Relaxed structures: Cmcm Ta3N5(001) on I41/a BaMoO4(101)

2 cells of Ta3N5(001) on 1 of BaMoO4(101), with [1-10] along [010]; the film is strained by +2.1% and −4.7% in the plane and +1.3% along its normal. The learned potential PET-MAD placed the film on the substrate, for up to three pairs of terminations. DFT then relaxed up to 6 Å on each side of the interface, with the rest of the substrate held and the rest of the film rigid, and the same atoms of each slab alone.

The strained slab of Cmcm Ta3N5(001) alone (50 N and 30 Ta atoms), relaxed in r2SCAN+rVV10:
80
Lattice="5.5882 0 0 2.7941 6.9035 0 0 0 38.4" pbc="T T F"
N 5.273 3.449 6.699
N 6.67 6.901 6.698
Ta 4.046 1.929 7.053
Ta 5.443 5.381 7.053
N 2.342 2.549 7.481
N 3.738 6 7.481
N 5.021 1.557 8.714
Ta 6.53 2.973 8.662
N 6.419 5.01 8.714
Ta 7.927 6.425 8.662
N 2.182 2.544 10.197
N 3.579 5.995 10.197
N 5.255 3.447 10.579
N 6.652 6.898 10.579
Ta 3.948 1.952 10.818
Ta 5.345 5.403 10.818
Ta 1.323 2.828 12.006
Ta 2.72 6.28 12.006
N 5.586 1.342 12.174
N 6.983 4.794 12.174
N 3.074 2.221 12.633
N 4.471 5.673 12.633
Ta 4.532 1.744 14.002
N 5.937 3.19 14.002
Ta 5.929 5.196 14.002
N 7.334 6.642 14.002
N 3.072 2.215 15.367
N 4.469 5.667 15.367
N 5.588 1.339 15.826
N 6.985 4.791 15.826
Ta 1.321 2.823 15.991
Ta 2.719 6.275 15.991
Ta 3.923 1.964 17.21
Ta 5.32 5.416 17.21
N 5.248 3.446 17.375
N 6.645 6.897 17.375
N 2.169 2.561 17.835
N 3.566 6.013 17.835
N 4.895 1.592 19.203
Ta 6.299 3.037 19.2
N 6.292 5.044 19.203
Ta 7.696 6.488 19.2
N 2.169 2.565 20.569
N 3.566 6.017 20.569
N 5.249 3.443 21.031
N 6.646 6.895 21.031
Ta 3.922 1.959 21.196
Ta 5.319 5.411 21.196
Ta 1.323 2.828 22.411
Ta 2.72 6.28 22.411
N 5.586 1.342 22.58
N 6.983 4.794 22.58
N 3.074 2.221 23.039
N 4.471 5.673 23.039
Ta 4.532 1.744 24.408
N 5.937 3.19 24.407
Ta 5.929 5.196 24.408
N 7.334 6.642 24.407
N 3.072 2.215 25.773
N 4.469 5.667 25.773
N 5.588 1.339 26.232
N 6.985 4.791 26.232
Ta 1.321 2.823 26.396
Ta 2.719 6.275 26.396
Ta 3.944 1.951 27.588
Ta 5.341 5.403 27.588
N 5.261 3.442 27.816
N 6.658 6.894 27.816
N 2.18 2.532 28.211
N 3.577 5.984 28.211
N 5.011 1.562 29.648
N 6.408 5.013 29.648
Ta 6.492 2.991 29.754
Ta 7.889 6.443 29.754
N 2.371 2.57 30.878
N 3.768 6.022 30.878
Ta 4.043 1.939 31.323
Ta 5.44 5.391 31.323
N 5.321 3.432 31.66
N 6.718 6.884 31.66
